Relaxed structures from a DFT study of OOH adsorbed on Pt(111)

They can include metastable forms and reference structures, such as a clean host or a free molecule. Learned potentials proposed many of the starting structures, and made any amorphous part.

A slab (HO2Pt76), relaxed in rev-vdW-DF2 with the first 38 atoms held:
79
Lattice="12.1874 0 0 -6.0937 10.5546 0 0 0 22.5" pbc="T T F"
Pt 0 0 6
Pt 4.811 0.555 6
Pt 9.622 1.111 6
Pt 2.245 1.667 6
Pt 7.056 2.222 6
Pt -0.321 2.777 6
Pt 4.49 3.333 6
Pt 9.301 3.889 6
Pt 1.924 4.444 6
Pt 6.735 5 6
Pt -0.641 5.555 6
Pt 4.169 6.111 6
Pt -3.207 6.666 6
Pt 1.604 7.222 6
Pt 6.414 7.777 6
Pt -0.962 8.333 6
Pt 3.849 8.888 6
Pt -3.528 9.444 6
Pt 1.283 9.999 6
Pt 3.207 0.37 8.283
Pt 8.018 0.926 8.283
Pt 0.641 1.481 8.283
Pt 5.452 2.037 8.283
Pt 10.263 2.592 8.283
Pt 2.886 3.148 8.283
Pt 7.697 3.703 8.283
Pt 0.321 4.259 8.283
Pt 5.132 4.814 8.283
Pt -2.245 5.37 8.283
Pt 2.566 5.925 8.283
Pt 7.377 6.481 8.283
Pt 0 7.036 8.283
Pt 4.811 7.592 8.283
Pt -2.566 8.147 8.283
Pt 2.245 8.703 8.283
Pt -5.132 9.258 8.283
Pt -0.321 9.814 8.283
Pt 4.49 10.369 8.283
Pt 1.615 0.174 10.538
Pt 6.418 0.731 10.536
Pt 11.229 1.288 10.54
Pt 3.855 1.841 10.538
Pt 8.66 2.406 10.54
Pt 1.286 2.948 10.524
Pt 6.098 3.514 10.542
Pt -1.278 4.066 10.535
Pt 3.535 4.627 10.549
Pt 8.339 5.184 10.539
Pt -1.597 6.846 10.543
Pt 3.212 7.408 10.543
Pt -4.159 7.953 10.537
Pt 5.469 9.068 10.53
Pt -1.905 9.616 10.537
Pt 2.886 10.188 10.531
Pt 0.971 5.742 10.564
Pt 5.757 6.289 10.578
Pt 0.67 8.485 10.606
Pt 0.028 0.01 12.837
Pt 4.828 0.55 12.837
Pt 9.639 1.127 12.836
Pt 2.263 1.654 12.835
Pt 7.069 2.225 12.839
Pt -0.315 2.774 12.833
Pt 4.509 3.316 12.827
Pt 9.31 3.89 12.834
Pt 1.92 4.387 12.795
Pt 6.766 4.99 12.844
Pt -0.65 5.542 12.824
Pt -3.195 6.669 12.841
Pt 6.452 7.796 12.84
Pt -0.967 8.34 12.847
Pt 3.891 8.943 12.791
Pt -3.509 9.448 12.834
Pt 1.298 10.029 12.835
Pt 4.206 6.121 12.863
Pt 1.62 7.226 12.924
O 2.029 6.916 14.857
O 3.43 6.434 14.999
H 3.885 7.274 15.248

A slab (HO2Pt76), relaxed in rev-vdW-DF2 with the first 38 atoms held:
79
Lattice="12.1874 0 0 -6.0937 10.5546 0 0 0 22.5" pbc="T T F"
Pt 0 0 6
Pt 4.811 0.555 6
Pt 9.622 1.111 6
Pt 2.245 1.667 6
Pt 7.056 2.222 6
Pt -0.321 2.777 6
Pt 4.49 3.333 6
Pt 9.301 3.889 6
Pt 1.924 4.444 6
Pt 6.735 5 6
Pt -0.641 5.555 6
Pt 4.169 6.111 6
Pt -3.207 6.666 6
Pt 1.604 7.222 6
Pt 6.414 7.777 6
Pt -0.962 8.333 6
Pt 3.849 8.888 6
Pt -3.528 9.444 6
Pt 1.283 9.999 6
Pt 3.207 0.37 8.283
Pt 8.018 0.926 8.283
Pt 0.641 1.481 8.283
Pt 5.452 2.037 8.283
Pt 10.263 2.592 8.283
Pt 2.886 3.148 8.283
Pt 7.697 3.703 8.283
Pt 0.321 4.259 8.283
Pt 5.132 4.814 8.283
Pt -2.245 5.37 8.283
Pt 2.566 5.925 8.283
Pt 7.377 6.481 8.283
Pt 0 7.036 8.283
Pt 4.811 7.592 8.283
Pt -2.566 8.147 8.283
Pt 2.245 8.703 8.283
Pt -5.132 9.258 8.283
Pt -0.321 9.814 8.283
Pt 4.49 10.369 8.283
Pt 11.22 1.292 10.527
Pt 8.654 2.405 10.528
Pt -1.277 4.069 10.534
Pt 8.343 5.181 10.534
Pt 5.78 6.298 10.527
Pt -1.596 6.853 10.528
Pt 3.21 7.403 10.533
Pt -4.162 7.967 10.527
Pt 0.641 8.511 10.525
Pt 5.456 9.072 10.537
Pt 2.881 10.183 10.534
Pt 1.606 0.198 10.556
Pt 6.396 0.737 10.559
Pt 3.848 1.851 10.574
Pt 1.294 2.957 10.583
Pt 6.079 3.522 10.553
Pt 3.526 4.615 10.584
Pt 0.982 5.717 10.571
Pt -1.918 9.643 10.561
Pt 9.619 1.107 12.831
Pt 7.107 2.228 12.825
Pt -0.36 2.764 12.822
Pt 9.307 3.898 12.831
Pt 6.76 5.024 12.823
Pt -0.672 5.568 12.821
Pt 4.195 6.151 12.809
Pt -3.195 6.668 12.823
Pt 1.606 7.256 12.819
Pt 6.425 7.788 12.827
Pt -0.952 8.323 12.83
Pt 3.851 8.894 12.828
Pt -3.539 9.409 12.831
Pt 1.302 9.996 12.83
Pt 6.066 10.547 12.829
Pt 2.161 1.619 12.931
Pt 4.571 3.408 12.927
Pt 1.876 4.489 12.919
Pt 4.87 0.49 12.955
O 3.842 1.871 14.046
O 1.988 4.49 14.894
H 1.198 4.02 15.228

A slab (HO2Pt76), relaxed in rev-vdW-DF2 with the first 38 atoms held:
79
Lattice="12.1874 0 0 -6.0937 10.5546 0 0 0 22.5" pbc="T T F"
Pt 0 0 6
Pt 4.811 0.555 6
Pt 9.622 1.111 6
Pt 2.245 1.667 6
Pt 7.056 2.222 6
Pt -0.321 2.777 6
Pt 4.49 3.333 6
Pt 9.301 3.889 6
Pt 1.924 4.444 6
Pt 6.735 5 6
Pt -0.641 5.555 6
Pt 4.169 6.111 6
Pt -3.207 6.666 6
Pt 1.604 7.222 6
Pt 6.414 7.777 6
Pt -0.962 8.333 6
Pt 3.849 8.888 6
Pt -3.528 9.444 6
Pt 1.283 9.999 6
Pt 3.207 0.37 8.283
Pt 8.018 0.926 8.283
Pt 0.641 1.481 8.283
Pt 5.452 2.037 8.283
Pt 10.263 2.592 8.283
Pt 2.886 3.148 8.283
Pt 7.697 3.703 8.283
Pt 0.321 4.259 8.283
Pt 5.132 4.814 8.283
Pt -2.245 5.37 8.283
Pt 2.566 5.925 8.283
Pt 7.377 6.481 8.283
Pt 0 7.036 8.283
Pt 4.811 7.592 8.283
Pt -2.566 8.147 8.283
Pt 2.245 8.703 8.283
Pt -5.132 9.258 8.283
Pt -0.321 9.814 8.283
Pt 4.49 10.369 8.283
Pt 1.619 0.177 10.538
Pt 6.421 0.736 10.535
Pt 11.232 1.293 10.541
Pt 3.858 1.845 10.539
Pt 8.663 2.411 10.54
Pt 1.288 2.948 10.521
Pt 6.099 3.518 10.543
Pt -1.274 4.071 10.536
Pt 3.536 4.627 10.549
Pt 8.342 5.187 10.539
Pt -1.592 6.849 10.543
Pt 3.215 7.409 10.543
Pt -4.155 7.956 10.537
Pt 5.471 9.072 10.53
Pt -1.901 9.619 10.538
Pt 2.89 10.191 10.532
Pt 0.975 5.747 10.568
Pt 5.758 6.292 10.58
Pt 0.672 8.49 10.6
Pt 0.035 0.017 12.835
Pt 4.835 0.559 12.837
Pt 9.646 1.134 12.835
Pt 2.269 1.663 12.835
Pt 7.076 2.233 12.839
Pt -0.306 2.781 12.834
Pt 4.515 3.326 12.834
Pt 9.319 3.897 12.835
Pt 1.926 4.393 12.797
Pt 6.775 4.997 12.845
Pt -0.64 5.549 12.829
Pt -3.184 6.675 12.841
Pt 6.462 7.803 12.835
Pt -0.958 8.347 12.847
Pt 3.897 8.947 12.789
Pt -3.5 9.455 12.834
Pt 1.303 10.034 12.83
Pt 4.22 6.132 12.866
Pt 1.632 7.221 12.924
O 2.105 7.069 14.862
O 3.414 6.379 15
H 3.114 5.459 15.204

A slab (HO2Pt76), relaxed in rev-vdW-DF2 with the first 38 atoms held:
79
Lattice="12.1874 0 0 -6.0937 10.5546 0 0 0 22.5" pbc="T T F"
Pt 0 0 6
Pt 4.811 0.555 6
Pt 9.622 1.111 6
Pt 2.245 1.667 6
Pt 7.056 2.222 6
Pt -0.321 2.777 6
Pt 4.49 3.333 6
Pt 9.301 3.889 6
Pt 1.924 4.444 6
Pt 6.735 5 6
Pt -0.641 5.555 6
Pt 4.169 6.111 6
Pt -3.207 6.666 6
Pt 1.604 7.222 6
Pt 6.414 7.777 6
Pt -0.962 8.333 6
Pt 3.849 8.888 6
Pt -3.528 9.444 6
Pt 1.283 9.999 6
Pt 3.207 0.37 8.283
Pt 8.018 0.926 8.283
Pt 0.641 1.481 8.283
Pt 5.452 2.037 8.283
Pt 10.263 2.592 8.283
Pt 2.886 3.148 8.283
Pt 7.697 3.703 8.283
Pt 0.321 4.259 8.283
Pt 5.132 4.814 8.283
Pt -2.245 5.37 8.283
Pt 2.566 5.925 8.283
Pt 7.377 6.481 8.283
Pt 0 7.036 8.283
Pt 4.811 7.592 8.283
Pt -2.566 8.147 8.283
Pt 2.245 8.703 8.283
Pt -5.132 9.258 8.283
Pt -0.321 9.814 8.283
Pt 4.49 10.369 8.283
Pt 1.622 0.187 10.537
Pt 6.421 0.75 10.537
Pt 11.227 1.307 10.54
Pt 3.859 1.859 10.54
Pt 8.658 2.429 10.539
Pt 1.282 2.95 10.512
Pt 6.095 3.534 10.542
Pt -1.279 4.087 10.539
Pt 8.334 5.205 10.54
Pt -1.594 6.862 10.544
Pt 3.215 7.421 10.537
Pt -4.158 7.968 10.535
Pt 5.473 9.086 10.527
Pt -1.897 9.632 10.54
Pt 2.885 10.209 10.528
Pt 3.534 4.641 10.551
Pt 0.971 5.749 10.55
Pt 5.741 6.303 10.61
Pt 0.673 8.495 10.61
Pt 0.038 0.053 12.831
Pt 4.835 0.596 12.842
Pt 9.64 1.183 12.836
Pt 2.27 1.69 12.833
Pt 7.071 2.274 12.84
Pt -0.311 2.818 12.833
Pt 4.51 3.365 12.831
Pt 9.312 3.937 12.835
Pt 1.914 4.404 12.774
Pt -0.628 5.592 12.831
Pt -3.18 6.709 12.842
Pt 6.472 7.845 12.841
Pt 3.902 9.013 12.775
Pt -3.491 9.485 12.835
Pt 1.301 10.084 12.845
Pt 6.772 5.036 12.851
Pt 4.232 6.194 12.9
Pt 1.623 7.32 12.9
Pt -0.955 8.381 12.857
O 2.95 6.804 14.517
H 2.213 5.081 14.948
O 2.538 5.847 15.507

A slab (HO2Pt76), relaxed in rev-vdW-DF2 with the first 38 atoms held:
79
Lattice="12.1874 0 0 -6.0937 10.5546 0 0 0 22.5" pbc="T T F"
Pt 0 0 6
Pt 4.811 0.555 6
Pt 9.622 1.111 6
Pt 2.245 1.667 6
Pt 7.056 2.222 6
Pt -0.321 2.777 6
Pt 4.49 3.333 6
Pt 9.301 3.889 6
Pt 1.924 4.444 6
Pt 6.735 5 6
Pt -0.641 5.555 6
Pt 4.169 6.111 6
Pt -3.207 6.666 6
Pt 1.604 7.222 6
Pt 6.414 7.777 6
Pt -0.962 8.333 6
Pt 3.849 8.888 6
Pt -3.528 9.444 6
Pt 1.283 9.999 6
Pt 3.207 0.37 8.283
Pt 8.018 0.926 8.283
Pt 0.641 1.481 8.283
Pt 5.452 2.037 8.283
Pt 10.263 2.592 8.283
Pt 2.886 3.148 8.283
Pt 7.697 3.703 8.283
Pt 0.321 4.259 8.283
Pt 5.132 4.814 8.283
Pt -2.245 5.37 8.283
Pt 2.566 5.925 8.283
Pt 7.377 6.481 8.283
Pt 0 7.036 8.283
Pt 4.811 7.592 8.283
Pt -2.566 8.147 8.283
Pt 2.245 8.703 8.283
Pt -5.132 9.258 8.283
Pt -0.321 9.814 8.283
Pt 4.49 10.369 8.283
Pt 6.421 0.729 10.537
Pt 11.232 1.299 10.536
Pt 3.845 1.848 10.536
Pt 8.659 2.399 10.535
Pt 1.281 2.968 10.537
Pt 6.095 3.508 10.537
Pt -1.285 4.072 10.537
Pt 3.53 4.628 10.539
Pt 0.969 5.746 10.537
Pt 5.782 6.287 10.537
Pt -1.606 6.855 10.548
Pt 3.223 7.407 10.536
Pt -4.156 7.96 10.55
Pt 5.465 9.076 10.538
Pt -1.925 9.618 10.547
Pt 2.898 10.177 10.533
Pt 1.61 0.182 10.575
Pt 8.345 5.185 10.575
Pt 0.644 8.513 10.575
Pt 4.827 0.583 12.803
Pt 9.634 1.11 12.838
Pt 2.24 1.737 12.849
Pt 7.064 2.217 12.839
Pt -0.311 2.788 12.846
Pt 4.493 3.341 12.837
Pt 9.315 3.826 12.845
Pt 1.937 4.456 12.841
Pt 6.698 4.963 12.845
Pt -0.616 5.54 12.806
Pt 4.18 6.11 12.838
Pt -3.254 6.522 12.829
Pt 1.68 7.206 12.848
Pt 6.405 7.775 12.808
Pt -0.798 8.352 12.823
Pt 3.871 8.896 12.844
Pt -3.609 9.576 12.826
Pt 1.347 10.029 12.846
Pt 12.146 0.035 12.851
O -2.566 8.143 14.095
O -2.477 8.135 15.629
H -3.434 8.061 15.837
